Relaxed surfaces of ZrLiSe2 (I41/amd)

Miller indices refer to the conventional cell with roughly a = 5.4 Å, c = 10.9 Å. A slab's termination, or an adsorbate's site, needn't be the most stable one. Unless it was free, the lattice is the bulk crystal's, which may come from another functional.

A (001) slab (6 Li, 12 Se and 6 Zr atoms), relaxed in r2SCAN:
24
Lattice="5.3918 0 0 0 5.3918 0 0 0 28.7745" pbc="T T F"
Se 0 0 7.391
Se 2.696 2.696 7.392
Li 0 2.696 7.566
Zr 2.696 0 7.84
Li 2.696 2.696 10.046
Zr 0 0 10.14
Se 0 2.696 10.254
Se 2.696 0 10.412
Se 0 0 13
Se 2.696 2.696 12.966
Li 2.696 0 13.127
Zr 0 2.696 13.073
Li 0 0 15.648
Zr 2.696 2.696 15.701
Se 2.696 0 15.775
Se 0 2.696 15.808
Se 0 0 18.362
Se 2.696 2.696 18.52
Zr 2.696 0 18.634
Li 0 2.696 18.728
Zr 0 0 20.934
Li 2.696 2.696 21.208
Se 2.696 0 21.383
Se 0 2.696 21.383

A (100) slab (8 Li, 16 Se and 8 Zr atoms), relaxed in r2SCAN with the first 16 atoms held:
32
Lattice="5.3918 0 0 0 10.9675 0 0 0 23.0877" pbc="T T F"
Se 0 0.033 10.196
Li 2.696 0 10.196
Li 0 2.742 10.196
Se 2.696 2.709 10.196
Se 0 5.451 10.196
Zr 2.696 5.484 10.196
Zr 0 8.226 10.196
Se 2.696 8.258 10.196
Zr 0 0 12.892
Zr 2.696 2.742 12.892
Se 0 2.774 12.892
Li 0 5.484 12.892
Se 2.696 5.516 12.892
Se 0 8.193 12.892
Li 2.696 8.226 12.892
Se 2.696 10.935 12.892
Se 2.696 0.117 7.213
Se 0 2.625 7.213
Se 2.696 5.459 7.404
Se 0 8.251 7.404
Li 0 5.59 7.58
Li 2.696 8.119 7.58
Zr 2.696 2.855 7.707
Zr 0 10.855 7.707
Zr 2.696 5.371 15.38
Zr 0 8.338 15.38
Li 2.696 0.107 15.507
Li 0 2.635 15.507
Se 2.696 2.767 15.684
Se 0 10.942 15.684
Se 0 5.6 15.875
Se 2.696 8.109 15.875
